Relaxed surfaces of InTe (P63/mmc)

Miller indices refer to the conventional cell with roughly a = 4.3 Å, c = 17.8 Å. A slab's termination, or an adsorbate's site, needn't be the most stable one. Unless it was free, the lattice is the bulk crystal's, which may come from another functional.

A (0001) slab (4 In and 4 Te atoms), relaxed in RPBE:
8
Lattice="4.3412 0 0 -2.1706 3.7596 0 0 0 29.2084" pbc="T T F"
Te 0 2.506 6.047
In 2.171 1.253 7.482
In 2.171 1.253 10.336
Te 0 2.506 11.771
Te 2.171 1.253 17.438
In 0 2.506 18.873
In 0 2.506 21.726
Te 2.171 1.253 23.161

A (0001) slab with OH added as an adsorbate (1 H, 12 In, 1 O and 12 Te atoms, net moment 1 μB), relaxed in RPBE with the first 12 atoms held:
26
Lattice="0 7.5191 0 -6.5117 3.7596 0 0 0 29.2084" pbc="T T F"
Te -4.341 2.506 4.797
Te 0 2.506 4.797
Te -2.171 6.266 4.797
In -2.171 1.253 6.232
In -4.341 5.013 6.232
In 0 5.013 6.232
In -2.171 1.253 9.086
In -4.341 5.013 9.086
In 0 5.013 9.086
Te -4.341 2.506 10.521
Te 0 2.506 10.521
Te -2.171 6.266 10.521
Te -4.392 5.049 16.117
Te -0.072 4.993 16.108
Te -2.214 8.776 16.133
In -4.412 10.039 17.518
In -0.055 2.505 17.582
In -2.211 6.274 17.567
In -2.19 6.237 20.426
In -6.501 6.293 20.441
In -4.388 10.035 20.399
Te -4.353 5.01 21.865
Te -0.018 5.018 21.882
Te -2.124 8.739 21.913
O -0.858 0.609 23.563
H -1.444 8.117 24.343

A (0001) slab with OH added as an adsorbate (1 H, 12 In, 1 O and 12 Te atoms, net moment 0.1 μB), relaxed in RPBE with the first 12 atoms held:
26
Lattice="0 7.5191 0 -6.5117 3.7596 0 0 0 29.2084" pbc="T T F"
Te -4.341 2.506 4.797
Te 0 2.506 4.797
Te -2.171 6.266 4.797
In -2.171 1.253 6.232
In -4.341 5.013 6.232
In 0 5.013 6.232
In -2.171 1.253 9.086
In -4.341 5.013 9.086
In 0 5.013 9.086
Te -4.341 2.506 10.521
Te 0 2.506 10.521
Te -2.171 6.266 10.521
Te -2.18 1.343 16.231
Te -4.311 4.976 16.17
Te -6.423 8.848 16.24
In -6.441 6.299 17.591
In -2.17 6.309 17.554
In -4.303 2.573 17.794
In -2.178 6.25 20.383
In -6.438 6.259 20.426
In -4.31 9.766 20.676
Te -1.953 1.158 21.926
Te -0.168 4.939 21.903
O -4.409 3.692 22.3
Te -4.285 6.081 22.28
H -3.709 3.446 22.934

A (0001) slab with OH added as an adsorbate (1 H, 12 In, 1 O and 12 Te atoms, net moment 1 μB), relaxed in RPBE with the first 12 atoms held:
26
Lattice="0 7.5191 0 -6.5117 3.7596 0 0 0 29.2084" pbc="T T F"
Te -4.341 2.506 4.797
Te 0 2.506 4.797
Te -2.171 6.266 4.797
In -2.171 1.253 6.232
In -4.341 5.013 6.232
In 0 5.013 6.232
In -2.171 1.253 9.086
In -4.341 5.013 9.086
In 0 5.013 9.086
Te -4.341 2.506 10.521
Te 0 2.506 10.521
Te -2.171 6.266 10.521
Te -4.297 5.002 16.035
Te -6.5 8.817 16.034
Te -2.19 8.762 16.041
In -4.331 2.515 17.48
In -6.497 6.275 17.481
In -2.158 6.271 17.48
In -4.337 2.51 20.329
In -2.165 6.268 20.329
Te -4.077 4.867 21.954
Te -2.446 8.613 21.965
Te -6.505 9.075 21.954
In -0.019 2.495 22.439
O -0.206 2.388 24.476
H -5.979 6.573 24.941

A (0001) slab with OH added as an adsorbate (1 H, 12 In, 1 O and 12 Te atoms, net moment 0.8 μB), relaxed in RPBE with the first 12 atoms held:
26
Lattice="0 7.5191 0 -6.5117 3.7596 0 0 0 29.2084" pbc="T T F"
Te -4.341 2.506 4.797
Te 0 2.506 4.797
Te -2.171 6.266 4.797
In -2.171 1.253 6.232
In -4.341 5.013 6.232
In 0 5.013 6.232
In -2.171 1.253 9.086
In -4.341 5.013 9.086
In 0 5.013 9.086
Te -4.341 2.506 10.521
Te 0 2.506 10.521
Te -2.171 6.266 10.521
Te -4.503 5.003 15.773
Te -0.098 5.114 15.778
Te -2.203 8.762 15.782
In -0.095 2.662 17.223
In -2.382 6.226 17.224
In -4.327 9.989 17.222
H -0.095 7.546 18.297
O -0.098 7.545 19.269
In -0.102 2.288 20.101
In -2.078 6.402 20.096
In -4.659 10.173 20.101
Te -0.109 4.912 21.559
Te -4.343 5.096 21.576
Te -2.385 8.855 21.554

A (0001) slab (12 In and 12 Te atoms), relaxed in RPBE with the first 12 atoms held:
24
Lattice="0 7.5191 0 -6.5117 3.7596 0 0 0 29.2084" pbc="T T F"
Te -4.341 2.506 4.797
Te 0 2.506 4.797
Te -2.171 6.266 4.797
In -2.171 1.253 6.232
In -4.341 5.013 6.232
In 0 5.013 6.232
In -2.171 1.253 9.086
In -4.341 5.013 9.086
In 0 5.013 9.086
Te -4.341 2.506 10.521
Te 0 2.506 10.521
Te -2.171 6.266 10.521
Te -2.161 1.328 16.024
Te -4.331 5.088 16.024
Te -6.502 8.85 16.022
In -4.331 2.582 17.46
In -6.502 6.343 17.459
In -2.161 6.342 17.46
In -4.331 2.581 20.314
In -6.501 6.342 20.313
In -2.161 6.34 20.315
Te -2.159 1.328 21.749
Te -4.332 5.088 21.749
Te -6.502 8.847 21.752

A (0001) slab with O2H added as an adsorbate (1 H, 12 In, 2 O and 12 Te atoms, net moment 1 μB), relaxed in RPBE with the first 12 atoms held:
27
Lattice="0 7.5191 0 -6.5117 3.7596 0 0 0 29.2084" pbc="T T F"
Te -4.341 2.506 4.797
Te 0 2.506 4.797
Te -2.171 6.266 4.797
In -2.171 1.253 6.232
In -4.341 5.013 6.232
In 0 5.013 6.232
In -2.171 1.253 9.086
In -4.341 5.013 9.086
In 0 5.013 9.086
Te -4.341 2.506 10.521
Te 0 2.506 10.521
Te -2.171 6.266 10.521
Te -4.589 5.109 15.96
Te -0.248 5.111 15.958
Te -2.422 8.871 15.977
In -0.243 2.606 17.398
In -2.418 6.358 17.399
In -4.597 10.126 17.402
In -0.228 2.622 20.249
In -2.422 6.335 20.251
In -4.621 10.142 20.256
Te -2.424 8.873 21.644
Te -4.591 5.117 21.703
Te -0.253 5.109 21.705
H -1.776 1.222 24.51
O -0.217 0.245 24.823
O -1.22 0.997 25.305

A (0001) slab with O2H added as an adsorbate (1 H, 12 In, 2 O and 12 Te atoms, net moment 0.8 μB), relaxed in RPBE with the first 12 atoms held:
27
Lattice="0 7.5191 0 -6.5117 3.7596 0 0 0 29.2084" pbc="T T F"
Te -4.341 2.506 4.797
Te 0 2.506 4.797
Te -2.171 6.266 4.797
In -2.171 1.253 6.232
In -4.341 5.013 6.232
In 0 5.013 6.232
In -2.171 1.253 9.086
In -4.341 5.013 9.086
In 0 5.013 9.086
Te -4.341 2.506 10.521
Te 0 2.506 10.521
Te -2.171 6.266 10.521
Te -5.127 9.31 16.288
Te -0.716 1.8 16.412
Te -2.902 5.434 16.54
In -0.736 6.807 17.786
In -5.04 6.879 17.824
In -2.99 2.848 17.878
O -0.674 7.166 19.803
H -0.533 1.306 20.107
O -0.569 2.276 20.378
In -2.713 2.612 20.715
In -5.114 6.862 20.67
In -1.156 6.474 21.705
Te -3.556 4.932 22.189
Te -5.658 8.577 22.905
Te -2.324 8.676 23.151
